Relaxed point defects in In7As6Te2Na (P-4m2)

Each is one defect in a periodic cell, named by the atoms that it adds and removes. Nearby atoms may have rearranged, and its site needn't be the most stable one. Unless it was free, the lattice is the bulk crystal's, which may come from another functional.

Na in place of one As atom (As29In35Na6Te10, charge -2), relaxed in r2SCAN:
80
Lattice="8.7156 -4.3578 0 4.3578 8.7156 0 0 0 25.8782" pbc="T T T"
In 0.07 -0.002 0.012
In 4.448 0.006 0.028
In 8.796 4.349 0.028
In 8.812 0.011 0.052
In 4.429 4.347 0.054
As 4.467 -2.181 1.516
As 8.775 -2.19 1.517
As 4.391 6.546 1.53
As 4.469 2.164 1.563
As 8.813 2.194 1.568
In 2.247 2.177 3.048
In 6.606 6.524 2.997
In 6.617 -2.179 3.113
In 6.652 2.112 3.15
In 10.973 2.252 3.167
As 2.251 -0.038 4.502
As 10.866 0 4.531
As 6.663 4.377 4.53
As 6.723 -0.067 4.688
As 11.056 4.439 4.717
In 4.402 4.316 5.912
In 4.425 -0.081 6.051
In 8.784 4.476 6.173
In 0.266 0.121 6.316
In 8.88 -0.186 6.43
As 4.246 2.165 7.403
As 4.07 6.464 7.408
As 8.555 2.246 7.542
As 4.299 -2.131 7.752
In 1.678 2.056 8.208
Na 7.187 -2.148 8.676
In 6.205 6.54 8.852
In 6.342 2.231 9.034
In 10.675 2.095 9.106
Te 2.075 0.147 10.428
Te 2.189 4.028 10.452
In 4.586 -2.117 10.729
Te 11.048 4.288 10.749
Te 6.714 0.116 10.772
Te 6.436 4.432 10.765
Na 4.335 0.302 12.684
Na 0.154 -0.041 12.791
Na 8.923 -0.03 12.751
Na 8.779 4.195 12.827
Na 4.17 4.446 12.762
Te 4.422 -2.122 14.877
Te 8.801 -2.202 14.986
Te 8.802 2.108 15.024
Te 4.417 2.265 15.011
Te 4.426 6.55 15.014
In 6.568 -2.177 16.673
In 6.609 2.172 16.746
In 6.659 6.531 16.695
In 2.239 2.185 16.754
In 10.976 2.181 16.769
As 6.598 -0.019 18.248
As 2.261 -0.012 18.251
As 2.254 4.357 18.289
As 6.632 4.364 18.251
As 10.963 4.381 18.251
In 0.078 0.001 19.773
In 4.432 -0.005 19.788
In 8.775 -0.002 19.79
In 4.453 4.356 19.786
In 8.797 4.359 19.795
As 4.436 -2.177 21.316
As 8.791 -2.184 21.308
As 4.444 2.177 21.306
As 8.787 2.177 21.309
As 4.441 6.538 21.302
In 2.259 2.177 22.842
In 10.976 2.165 22.839
In 6.617 -2.175 22.857
In 6.614 2.184 22.858
In 6.615 6.538 22.854
As 10.968 4.346 24.346
As 2.263 0.001 24.361
As 6.633 0.01 24.369
As 2.263 4.348 24.363
As 6.605 4.363 24.374

Na in place of one As atom (As29In35Na6Te10, charge -4), relaxed in r2SCAN:
80
Lattice="8.7156 -4.3578 0 4.3578 8.7156 0 0 0 25.8782" pbc="T T T"
In 4.353 0.005 0.008
In 4.376 4.292 0.022
In 8.697 4.435 0.02
Na 8.733 -2.139 1.485
As 4.53 2.141 1.546
As 8.79 2.253 1.506
As 4.293 6.469 1.513
As 8.548 6.582 1.546
In 6.467 -2.238 2.952
In 2.265 2.191 2.973
In 6.656 2.154 3.062
In 10.897 2.17 3.107
In 6.428 6.553 3.07
As 2.214 0.009 4.609
As 6.515 -0.032 4.583
As 2.231 4.345 4.633
As 10.841 4.349 4.637
As 6.537 4.352 4.587
In 0.003 0.008 6.058
In 4.372 -0.004 6.114
In 8.711 -0.014 6.054
In 8.694 4.311 6.129
In 4.376 4.399 6.128
As 8.716 -2.181 7.62
As 4.338 2.194 7.642
As 8.742 6.516 7.644
As 8.681 2.131 7.654
As 4.394 6.579 7.655
In 6.553 -2.216 9.125
In 2.166 2.21 9.121
In 6.506 2.15 9.137
In 10.895 2.18 9.093
In 6.571 6.569 9.134
Te 2.193 0.033 10.905
Te 6.52 -0.034 10.902
Te 10.875 0.024 10.898
Te 10.915 4.332 10.904
Te 6.542 4.358 10.881
Na 8.702 0 12.944
Na 4.358 4.359 12.919
Na 8.716 4.361 12.927
Na 0.015 -0.006 12.952
Na 4.358 -0.004 12.956
Te 8.715 -2.18 15.017
Te 4.365 2.189 14.998
Te 8.715 2.191 15.002
Te 4.362 6.52 15.007
Te 8.708 6.527 15.011
In 6.528 -2.2 16.773
In 2.191 2.198 16.767
In 6.538 2.177 16.771
In 10.895 2.178 16.761
In 6.534 6.537 16.779
As 2.186 0.016 18.249
As 6.53 -0.016 18.249
As 10.882 0.013 18.263
As 10.908 4.342 18.267
As 6.537 4.355 18.264
In 0.023 0.008 19.795
In 4.358 -0.002 19.787
In 8.695 -0.01 19.793
In 8.722 4.337 19.794
In 4.351 4.377 19.79
As 4.384 -2.189 21.258
As 8.715 -2.18 21.3
As 4.325 2.189 21.255
As 8.676 2.156 21.279
As 4.4 6.556 21.277
In 6.535 -2.176 22.84
In 2.18 2.168 22.841
In 6.484 2.176 22.823
In 10.896 2.181 22.762
In 6.582 6.544 22.834
As 2.163 -0.013 24.339
As 6.532 0.017 24.322
As 10.832 4.322 24.278
As 2.248 4.393 24.27
As 6.535 4.358 24.333
In 8.782 0.095 25.824
In 12.991 4.297 25.871

Na in place of one As atom (As29In35Na6Te10, charge +1, atomic moments summing to 0.6 μB), relaxed in r2SCAN:
80
Lattice="8.7156 -4.3578 0 4.3578 8.7156 0 0 0 25.8782" pbc="T T T"
In 8.753 0.034 0.008
In 8.726 4.369 -0.002
As 4.382 -2.169 1.524
As 8.725 -2.179 1.487
As 4.392 2.177 1.506
As 4.39 6.559 1.506
As 8.774 2.211 1.564
In 6.568 -2.23 3.017
In 2.188 2.138 2.967
In 6.563 2.182 3.025
In 6.552 6.531 3.024
In 10.98 2.29 3.075
As 6.56 -0.051 4.544
As 2.249 0.002 4.54
As 2.273 4.347 4.461
As 6.623 4.356 4.543
As 11.035 4.448 4.707
In 8.806 0.39 5.787
In 4.429 4.342 6.005
In 4.4 -0.013 6.089
In 8.766 4.396 6.112
In 0.242 0.227 6.255
As 4.108 6.564 7.423
As 4.276 2.185 7.519
As 8.596 2.203 7.638
As 8.596 6.535 7.659
Na 7.212 -2.106 8.27
In 1.829 1.887 8.572
In 6.211 6.43 8.884
In 6.348 2.119 9.127
In 10.779 2.099 9.139
In 4.786 -2.215 10.375
Te 2.237 4.044 10.516
Te 2.344 -0.089 10.599
Te 11.283 4.43 10.603
Te 6.831 -0.129 10.679
Te 6.721 4.368 10.778
Na 4.409 4.358 12.83
Na 0.304 -0.028 12.938
Na 8.988 -0.029 12.915
Na 4.666 0.116 12.931
Na 9.196 4.278 12.976
Te 4.331 -2.163 14.959
Te 8.688 -2.201 15.014
Te 8.686 2.142 15.02
Te 4.319 2.23 15.024
Te 4.311 6.513 15.005
In 6.487 -2.172 16.74
In 6.514 6.529 16.726
In 2.138 2.181 16.772
In 6.5 2.191 16.766
In 10.86 2.172 16.772
As 2.174 -0.013 18.26
As 6.52 0.001 18.267
As 10.884 -0.002 18.29
As 6.537 4.37 18.274
As 10.883 4.366 18.265
In 8.712 -4.356 19.777
In 4.349 0 19.787
In 8.7 0.003 19.791
In 4.358 4.363 19.792
In 8.717 4.366 19.794
As 4.368 -2.172 21.317
As 8.718 -2.18 21.308
As 4.365 2.182 21.309
As 8.713 2.183 21.311
As 4.36 6.545 21.311
In 6.55 -2.17 22.835
In 2.186 2.185 22.82
In 6.54 2.189 22.832
In 10.895 2.185 22.823
In 6.543 6.541 22.825
As 2.207 0.006 24.346
As 6.573 0.015 24.363
As 2.195 4.363 24.353
As 6.549 4.368 24.361
As 10.9 4.36 24.352
In 0.022 0.01 25.836
In 4.391 -0.003 25.857
In 4.37 4.367 25.867

Na in place of one As atom (As29In35Na6Te10, charge -1, atomic moments summing to 0.6 μB), relaxed in r2SCAN:
80
Lattice="8.7156 -4.3578 0 4.3578 8.7156 0 0 0 25.8782" pbc="T T T"
In 0.069 0.008 0.002
In 4.447 0.008 0.021
In 4.431 4.354 0.047
In 8.792 4.355 0.029
In 8.808 0.02 0.051
As 4.461 -2.173 1.524
As 8.766 -2.184 1.517
As 4.403 6.556 1.528
As 4.468 2.168 1.555
As 8.817 2.204 1.576
In 2.245 2.188 3.019
In 6.605 6.533 3
In 6.61 -2.168 3.107
In 6.646 2.119 3.131
In 10.99 2.264 3.15
As 2.257 -0.015 4.506
As 10.885 0.006 4.51
As 6.656 4.376 4.529
As 6.73 -0.054 4.685
As 11.066 4.451 4.726
In 4.4 4.306 5.907
In 4.437 -0.031 6.034
In 8.784 4.41 6.141
In 0.281 0.097 6.314
In 8.914 -0.204 6.387
As 4.243 2.18 7.444
As 4.001 6.458 7.407
As 8.534 2.21 7.555
As 8.56 6.569 7.665
In 1.68 2.033 8.235
Na 7.182 -2.128 8.452
In 6.132 6.495 8.821
In 10.63 2.105 9.131
In 6.338 2.208 9.057
In 4.616 -2.111 10.427
Te 2.187 0.03 10.48
Te 2.123 4.023 10.477
Te 6.665 0.004 10.744
Te 11.076 4.402 10.687
Te 6.531 4.445 10.773
Na 4.203 4.41 12.747
Na 8.856 -0.053 12.831
Na 0.183 -0.036 12.82
Na 4.38 0.175 12.829
Na 8.873 4.28 12.884
Te 4.429 -2.132 14.949
Te 8.794 -2.216 15.007
Te 8.795 2.129 15.016
Te 4.418 2.273 15.012
Te 4.424 6.531 15.004
In 6.591 -2.173 16.726
In 6.627 6.538 16.726
In 2.246 2.188 16.766
In 6.606 2.185 16.752
In 10.974 2.183 16.766
As 2.257 -0.004 18.267
As 6.603 0 18.264
As 2.252 4.365 18.291
As 6.624 4.369 18.268
As 10.964 4.373 18.269
In 0.076 0.007 19.792
In 4.431 0.002 19.8
In 8.78 0.01 19.8
In 4.444 4.364 19.797
In 8.795 4.365 19.807
As 4.436 -2.17 21.325
As 8.789 -2.173 21.316
As 4.44 2.185 21.317
As 8.786 2.184 21.323
As 4.437 6.543 21.316
In 2.256 2.186 22.846
In 10.972 2.173 22.848
In 6.617 -2.169 22.86
In 6.61 2.19 22.861
In 6.613 6.544 22.857
As 2.263 0.009 24.366
As 6.632 0.015 24.375
As 2.259 4.356 24.373
As 6.606 4.369 24.378
As 10.963 4.355 24.355

Na in place of one In atom (As30In34Na6Te10, charge -2), relaxed in r2SCAN:
80
Lattice="8.7156 -4.3578 0 4.3578 8.7156 0 0 0 25.8782" pbc="T T T"
In 0.004 -0.001 0.009
In 4.357 -0.007 0.005
In 8.716 0.004 0.005
In 4.354 4.357 0.008
In 8.715 4.358 0.009
As 8.712 -2.175 1.495
As 4.359 2.172 1.492
As 8.719 2.181 1.502
As 4.359 6.536 1.5
As 8.71 6.533 1.504
In 6.535 -2.175 3.038
In 2.179 2.177 3.032
In 6.536 2.174 3.036
In 10.899 2.179 3.046
In 6.531 6.533 3.052
As 2.144 0.002 4.515
As 6.536 0.001 4.521
As 6.525 4.347 4.531
As 2.211 4.354 4.513
As 10.907 4.363 4.527
In 8.738 -0.082 6.04
In 4.334 0.081 6.04
In 8.703 -4.297 6.122
In 4.365 4.295 6.121
In 8.717 4.354 6.051
As 8.807 2.139 7.493
As 8.632 6.574 7.488
As 8.859 -2.158 7.613
As 4.219 2.157 7.613
As 4.359 6.536 7.575
In 6.548 -2.106 8.829
In 6.53 2.112 8.828
In 10.918 2.181 9.162
In 6.524 6.54 9.153
Na 2.182 2.193 9.695
Te 6.535 0.002 10.654
Te 6.58 4.186 10.656
Te 10.852 4.54 10.66
Te 2.145 -0.375 11.206
Te 10.933 0.396 11.234
Na 8.717 4.354 12.762
Na 4.501 -0.032 12.88
Na 8.56 0.022 12.882
Na 12.834 4.229 12.879
Na 4.612 4.477 12.883
Te 8.694 -2.203 15.03
Te 4.375 2.198 15.026
Te 8.702 2.201 15.054
Te 4.36 6.535 15.124
Te 8.726 6.507 15.055
In 2.177 2.181 16.74
In 6.537 -2.194 16.788
In 6.532 2.193 16.785
In 10.874 2.163 16.801
In 6.556 6.554 16.805
As 2.19 0.024 18.304
As 6.536 0.001 18.297
As 10.881 -0.021 18.304
As 10.89 4.349 18.317
As 6.537 4.365 18.317
In 0.004 0 19.811
In 4.364 0.009 19.816
In 8.706 -0.007 19.817
In 4.351 4.359 19.811
In 8.713 4.359 19.825
As 4.357 -2.173 21.329
As 8.711 -2.184 21.331
As 4.359 2.184 21.331
As 8.715 2.174 21.329
As 4.357 6.537 21.326
In 2.178 2.179 22.849
In 10.894 2.18 22.85
In 6.535 6.534 22.849
In 6.535 -2.18 22.854
In 6.537 2.18 22.852
As 2.178 -0.001 24.35
As 6.536 0.001 24.354
As 2.179 4.358 24.352
As 6.536 4.357 24.356
As 10.895 4.356 24.356

Na in place of one In atom (As30In34Na6Te10, charge -1, atomic moments summing to 0.6 μB), relaxed in r2SCAN:
80
Lattice="8.7156 -4.3578 0 4.3578 8.7156 0 0 0 25.8782" pbc="T T T"
In 0.001 0.001 -0.001
In 8.715 0.003 -0.002
In 4.354 4.358 0.001
In 8.716 4.359 0
As 8.711 -2.176 1.495
As 4.361 2.174 1.492
As 8.721 2.181 1.501
As 4.359 6.538 1.5
As 8.707 6.534 1.502
In 6.531 -2.176 3.021
In 2.179 2.178 3.014
In 6.541 2.177 3.02
In 10.9 2.177 3.032
In 6.53 6.538 3.035
As 2.152 0.007 4.512
As 6.538 0.001 4.512
As 2.205 4.352 4.511
As 6.529 4.351 4.524
As 10.905 4.362 4.522
In 8.732 -0.091 6.021
In 4.344 0.094 6.02
In 8.717 4.357 6.031
In 8.705 -4.288 6.089
In 4.367 4.289 6.088
As 4.29 -2.135 7.478
As 8.789 2.137 7.482
As 4.359 6.537 7.539
As 8.852 -2.164 7.607
As 4.225 2.166 7.607
In 6.55 -2.104 8.844
In 6.527 2.114 8.843
In 10.917 2.166 9.102
In 6.522 6.557 9.097
Na 2.182 2.2 9.635
Te 6.528 0.006 10.686
Te 6.63 4.222 10.651
Te 10.815 4.505 10.654
Te 2.105 -0.333 11.134
Te 10.973 0.363 11.16
Na 4.444 -0.031 12.937
Na 8.618 0.013 12.933
Na 12.83 4.233 12.938
Na 8.719 4.353 12.873
Na 4.62 4.466 12.936
Te 8.697 -2.21 15.036
Te 4.37 2.2 15.032
Te 8.706 2.189 15.069
Te 4.359 6.528 15.135
Te 8.721 6.515 15.074
In 6.542 -2.193 16.803
In 2.177 2.18 16.758
In 6.528 2.188 16.798
In 10.878 2.163 16.823
In 6.551 6.55 16.827
As 2.188 0.023 18.314
As 6.535 -0.001 18.306
As 10.88 -0.023 18.314
As 6.537 4.36 18.325
As 10.889 4.351 18.326
In 0.003 -0.001 19.821
In 4.363 0.006 19.825
In 8.705 -0.008 19.826
In 4.351 4.356 19.819
In 8.712 4.357 19.835
As 4.355 -2.175 21.335
As 8.71 -2.184 21.337
As 4.359 2.182 21.336
As 8.714 2.173 21.336
As 4.357 6.535 21.33
In 2.178 2.179 22.849
In 10.894 2.178 22.849
In 6.533 -2.18 22.854
In 6.536 2.18 22.854
In 6.533 6.535 22.851
As 2.177 0 24.354
As 6.536 0 24.357
As 2.178 4.357 24.355
As 6.535 4.358 24.359
As 10.894 4.356 24.356
In 4.357 -0.005 25.875

In in place of one Te atom (As30In36Na5Te9, charge +1), relaxed in r2SCAN:
80
Lattice="8.7156 -4.3578 0 4.3578 8.7156 0 0 0 25.8782" pbc="T T T"
In 4.364 -0.013 0.009
In 8.727 -0.007 0.008
In 4.356 4.344 0
In 4.351 8.697 0.012
As 8.719 -2.193 1.511
As 4.36 2.168 1.51
As 8.717 2.172 1.509
As 4.358 6.518 1.516
As 8.723 6.52 1.51
In 6.544 -2.204 3.023
In 2.182 2.163 3.02
In 6.539 2.16 3.018
In 10.893 2.164 3.025
In 6.542 6.515 3.019
As 2.186 -0.02 4.523
As 6.545 -0.023 4.528
As 2.174 4.341 4.534
As 6.542 4.334 4.53
As 10.9 4.336 4.544
In 4.367 -0.038 6.024
In 8.715 -0.023 6.046
In 4.359 4.34 6.027
In 8.712 4.316 6.046
In 4.374 8.694 6.037
As 4.358 2.149 7.521
As 8.702 6.5 7.547
As 8.717 -2.207 7.562
As 8.718 2.141 7.579
As 4.389 6.513 7.551
In 6.523 -2.255 9.036
In 2.194 2.117 9.038
In 10.929 2.135 9.044
In 6.51 2.15 9.051
In 6.549 6.49 9.094
Te 6.383 -0.068 10.769
Te 2.156 -0.023 10.831
Te 2.389 4.298 10.781
Te 6.58 4.298 10.841
Te 10.869 4.301 10.828
Na 8.739 0.499 12.341
Na 8.687 -4.097 12.865
Na 4.311 -0.108 12.982
Na 8.726 4.065 12.972
Na 4.464 4.608 13.026
Te 4.581 2.217 14.95
Te 8.476 6.301 14.971
Te 4.278 6.889 15.083
Te 8.758 1.649 15.189
In 8.705 -1.27 15.558
In 6.314 -2.184 16.633
In 2.379 2.181 16.645
In 6.439 6.548 16.855
In 6.487 2.114 16.953
In 10.976 2.152 16.969
As 2.21 0.057 18.272
As 6.521 4.356 18.337
As 10.851 4.426 18.281
As 6.484 -0.091 18.372
As 2.254 4.287 18.367
In 8.716 -4.307 19.775
In 8.729 -0.024 19.838
In 8.711 4.375 19.849
In 4.317 -0.001 19.893
In 4.387 4.347 19.926
As 8.715 2.171 21.316
As 4.369 6.588 21.316
As 8.719 -2.188 21.351
As 4.358 2.166 21.396
As 8.7 6.53 21.371
In 10.9 2.18 22.833
In 6.538 -2.187 22.867
In 2.168 2.168 22.889
In 6.555 2.158 22.874
In 6.521 6.539 22.876
As 2.176 -0.01 24.387
As 6.548 -0.014 24.377
As 10.896 0.007 24.358
As 6.532 4.348 24.362
As 10.895 4.344 24.361
In 8.714 4.349 25.873

In in place of one Te atom (As30In36Na5Te9, charge -1), relaxed in r2SCAN:
80
Lattice="8.7156 -4.3578 0 4.3578 8.7156 0 0 0 25.8782" pbc="T T T"
In 4.353 -0.015 0.011
In 8.72 -0.014 0.013
In 4.356 4.336 0.001
In 8.718 4.345 0.003
In 4.358 8.695 0.019
As 8.715 -2.194 1.533
As 4.354 2.165 1.532
As 8.72 2.167 1.53
As 4.363 6.512 1.531
As 8.716 6.521 1.527
In 6.535 -2.196 3.034
In 2.177 2.173 3.04
In 6.538 2.168 3.03
In 10.901 2.16 3.033
In 6.541 6.526 3.037
As 6.53 -0.015 4.542
As 6.543 4.348 4.544
As 10.911 4.338 4.55
As 2.175 -0.005 4.552
As 10.887 -0.01 4.564
In 8.728 4.327 6.045
In 4.355 0.004 6.056
In 8.694 -0.02 6.064
In 4.367 4.365 6.056
In 4.365 8.71 6.076
As 8.726 6.517 7.527
As 8.712 -2.187 7.6
As 4.379 2.19 7.56
As 8.674 2.157 7.568
As 4.367 6.533 7.587
In 10.865 2.154 9.048
In 6.51 -2.16 9.086
In 2.205 2.205 9.07
In 6.52 2.195 9.141
In 6.575 6.488 9.068
Te 2.408 -0.014 10.733
Te 6.536 -0.004 10.849
Te 10.645 4.337 10.757
Te 2.255 4.372 10.83
Te 6.491 4.374 10.889
Na 4.361 8.526 12.337
Na 8.757 -0.394 12.853
Na 4.369 0.105 13.157
Na 8.657 4.125 13.187
Na 4.359 4.707 13.157
In 8.725 -2.793 14.75
Te 8.758 1.745 15.116
Te 4.423 2.412 15.11
Te 8.628 6.481 15.1
Te 4.317 7.157 15.179
In 6.726 -2.189 16.637
In 1.987 2.139 16.663
In 6.552 2.145 16.852
In 10.852 2.202 16.944
In 6.56 6.626 16.918
As 6.518 -0.065 18.317
As 2.21 4.294 18.309
As 6.534 4.363 18.334
As 2.224 0.073 18.415
As 10.822 4.421 18.364
In 8.72 -0.006 19.786
In 4.352 4.318 19.841
In 13.048 4.337 19.811
In 4.394 -0.039 19.878
In 8.689 4.354 19.88
As 8.71 -2.187 21.341
As 8.697 2.147 21.361
As 4.37 2.157 21.384
As 4.358 6.518 21.351
As 8.719 6.516 21.413
In 2.167 2.164 22.846
In 10.89 2.158 22.843
In 6.559 -2.203 22.874
In 6.539 2.153 22.879
In 6.521 6.529 22.871
As 2.171 -0.007 24.39
As 6.538 -0.024 24.401
As 2.175 4.342 24.379
As 6.537 4.342 24.388
As 10.903 4.329 24.388

In in place of one Te atom (As30In36Na5Te9, charge +2, atomic moments summing to 0.5 μB), relaxed in r2SCAN:
80
Lattice="8.7156 -4.3578 0 4.3578 8.7156 0 0 0 25.8782" pbc="T T T"
In 8.711 -4.307 0.034
In 4.359 0.051 0.037
In 8.719 0.051 0.04
In 4.354 4.41 0.033
In 8.72 4.409 0.029
As 4.361 -2.121 1.539
As 8.717 -2.121 1.544
As 4.351 2.241 1.541
As 8.719 2.245 1.541
As 4.358 6.598 1.539
In 6.534 2.293 3.048
In 6.538 -2.078 3.057
In 2.177 2.289 3.066
In 10.897 2.286 3.058
In 6.539 6.652 3.053
As 2.177 0.118 4.579
As 6.538 0.122 4.556
As 10.894 0.123 4.583
As 6.522 4.483 4.565
As 10.901 4.47 4.577
In 8.718 -4.205 6.097
In 4.368 0.176 6.065
In 8.705 0.152 6.073
In 4.355 4.537 6.094
In 8.703 4.515 6.055
As 4.401 -2.005 7.569
As 8.724 -2.003 7.607
As 4.361 2.356 7.605
As 8.652 2.353 7.588
As 4.353 6.712 7.641
In 6.551 -1.942 9.109
In 2.192 2.434 9.095
In 6.503 2.43 9.145
In 10.81 2.47 9.059
In 6.61 6.826 9.057
Te 6.538 0.226 10.886
Te 2.139 0.272 10.88
Te 10.906 0.28 10.88
Te 10.881 4.607 10.899
Te 6.577 4.654 10.89
Na 4.349 7.013 11.646
Na 8.731 -0.669 12.758
Na 4.314 -0.322 12.862
Na 8.737 3.797 12.884
Na 4.39 4.038 12.912
Te 8.741 1.574 15.012
Te 4.433 1.962 15.005
Te 8.625 6.175 14.959
Te 4.335 6.83 15.04
In 8.701 -3.398 15.655
In 6.299 -2.257 16.815
In 6.603 2.048 16.782
In 2.383 2.091 16.846
In 10.809 2.07 16.824
In 6.582 6.449 16.844
As 6.521 -0.105 18.312
As 6.534 4.24 18.273
As 2.219 4.259 18.314
As 10.859 4.261 18.32
As 2.198 -0.097 18.357
In 8.722 -0.096 19.83
In 4.387 -0.064 19.909
In 4.393 4.278 19.864
In 8.668 4.299 19.875
In 4.34 8.643 19.871
As 8.71 2.102 21.326
As 4.363 6.471 21.348
As 8.717 -2.239 21.351
As 4.367 2.13 21.371
As 8.709 6.473 21.373
In 6.544 -2.185 22.893
In 2.176 2.172 22.892
In 6.55 2.167 22.896
In 10.889 2.166 22.869
In 6.528 6.534 22.903
As 2.178 0.006 24.392
As 6.542 0 24.394
As 10.891 0.006 24.382
As 6.538 4.358 24.389
As 10.896 4.353 24.376

In in place of one As atom (As29In36Na5Te10, charge -2), relaxed in r2SCAN:
80
Lattice="8.7156 -4.3578 0 4.3578 8.7156 0 0 0 25.8782" pbc="T T T"
In 4.358 0 0.001
In 4.356 4.303 0.007
In 8.719 4.414 0.007
In 8.717 -2.177 1.527
As 4.437 2.151 1.54
As 8.753 2.234 1.483
As 4.322 6.483 1.484
As 8.637 6.564 1.541
In 6.488 -2.188 3.039
In 2.229 2.18 3.041
In 6.608 2.163 3.024
In 10.896 2.176 3.042
In 6.467 6.548 3.027
As 6.537 4.356 4.549
As 2.217 -0.012 4.591
As 6.502 0.008 4.588
As 10.846 4.342 4.591
As 2.228 4.368 4.593
In 8.715 -4.353 6.027
In 8.718 -0.005 6.027
In 4.362 0 6.107
In 8.693 4.327 6.084
In 4.381 4.387 6.086
As 8.716 -2.18 7.573
As 8.695 2.149 7.603
As 4.35 2.197 7.608
As 8.727 6.517 7.607
As 4.381 6.565 7.603
In 6.551 -2.199 9.087
In 2.167 2.195 9.085
In 6.524 2.163 9.106
In 10.896 2.178 9.069
In 6.553 6.551 9.103
Te 10.886 0.013 10.849
Te 2.187 0.02 10.856
Te 6.53 -0.023 10.856
Te 10.904 4.342 10.851
Te 6.539 4.358 10.852
Na 0.006 -0.002 12.939
Na 4.359 -0.001 12.941
Na 8.712 0.003 12.937
Na 4.355 4.357 12.93
Na 8.719 4.359 12.932
Te 8.714 -2.177 15.048
Te 4.36 2.181 15.045
Te 8.715 2.184 15.045
Te 4.363 6.53 15.045
Te 8.711 6.533 15.046
In 6.532 -2.186 16.795
In 2.182 2.185 16.795
In 6.538 2.177 16.798
In 10.896 2.177 16.791
In 6.536 6.538 16.801
As 2.185 0.006 18.293
As 6.532 -0.007 18.292
As 10.885 0.004 18.294
As 6.537 4.357 18.295
As 10.906 4.352 18.292
In 0.013 0.012 19.821
In 4.358 -0.001 19.826
In 8.704 -0.014 19.822
In 8.725 4.346 19.81
In 4.352 4.368 19.812
As 8.715 -2.18 21.334
As 4.333 2.191 21.297
As 8.692 2.166 21.296
As 4.382 6.549 21.297
As 8.741 6.522 21.296
In 6.506 2.187 22.829
In 10.894 2.178 22.791
In 6.568 6.524 22.83
In 6.536 -2.174 22.875
In 2.18 2.174 22.874
As 2.19 -0.038 24.322
As 6.527 0.036 24.325
As 10.869 4.321 24.305
As 2.207 4.394 24.305
As 6.537 4.356 24.347
In 8.739 0.031 25.855
In 13.054 4.329 25.856

In in place of one As atom (As29In36Na5Te10, charge -1, atomic moments summing to 0.6 μB), relaxed in r2SCAN:
80
Lattice="8.7156 -4.3578 0 4.3578 8.7156 0 0 0 25.8782" pbc="T T T"
In 8.73 0.125 0.038
In 4.343 8.589 0.039
In 8.715 -2.178 1.522
As 4.491 2.148 1.505
As 8.759 2.296 1.521
As 4.318 6.42 1.524
As 8.582 6.568 1.505
In 6.398 -2.188 2.98
In 2.314 2.183 2.98
In 6.616 2.175 3.049
In 10.895 2.176 3.072
In 6.46 6.54 3.054
As 2.201 0.01 4.56
As 6.522 -0.012 4.554
As 2.208 4.343 4.573
As 6.539 4.356 4.568
As 10.867 4.367 4.57
In 8.718 -4.336 6.035
In 8.715 -0.025 6.037
In 4.363 0 6.078
In 8.708 4.34 6.081
In 4.367 4.372 6.08
As 8.716 -2.182 7.586
As 4.356 2.185 7.591
As 8.707 2.15 7.578
As 8.726 6.529 7.589
As 4.371 6.563 7.576
In 6.542 -2.191 9.094
In 2.178 2.186 9.089
In 6.535 2.168 9.092
In 10.898 2.177 9.065
In 6.545 6.548 9.086
Te 2.185 0.008 10.839
Te 6.536 -0.01 10.842
Te 10.895 0.01 10.832
Te 10.896 4.342 10.835
Te 6.538 4.36 10.828
Na 0.002 0 12.938
Na 4.36 -0.001 12.942
Na 8.719 0.002 12.938
Na 4.359 4.358 12.933
Na 8.715 4.361 12.935
Te 8.714 -2.177 15.055
Te 4.358 2.181 15.051
Te 8.714 2.182 15.05
Te 4.363 6.533 15.051
Te 8.713 6.535 15.054
In 6.534 -2.183 16.799
In 2.18 2.181 16.798
In 6.536 2.179 16.799
In 10.896 2.176 16.792
In 6.537 6.536 16.803
As 2.182 0 18.303
As 6.531 -0.001 18.302
As 10.892 0.002 18.301
As 6.536 4.356 18.309
As 10.898 4.353 18.301
In 0.003 0.003 19.816
In 4.357 -0.002 19.826
In 8.71 -0.005 19.815
In 4.352 4.358 19.822
In 8.721 4.354 19.82
As 4.382 -2.184 21.323
As 8.715 -2.179 21.32
As 4.333 2.181 21.324
As 8.708 2.171 21.313
As 4.366 6.542 21.314
In 6.521 2.179 22.828
In 10.894 2.176 22.823
In 6.552 6.535 22.829
In 6.555 -2.174 22.866
In 2.161 2.174 22.867
As 2.163 -0.022 24.347
As 6.552 0.023 24.347
As 10.896 0.017 24.34
As 10.896 4.338 24.336
As 6.538 4.357 24.331
In 4.358 0.001 25.851
In 4.364 4.294 25.857
In 8.713 4.423 25.855
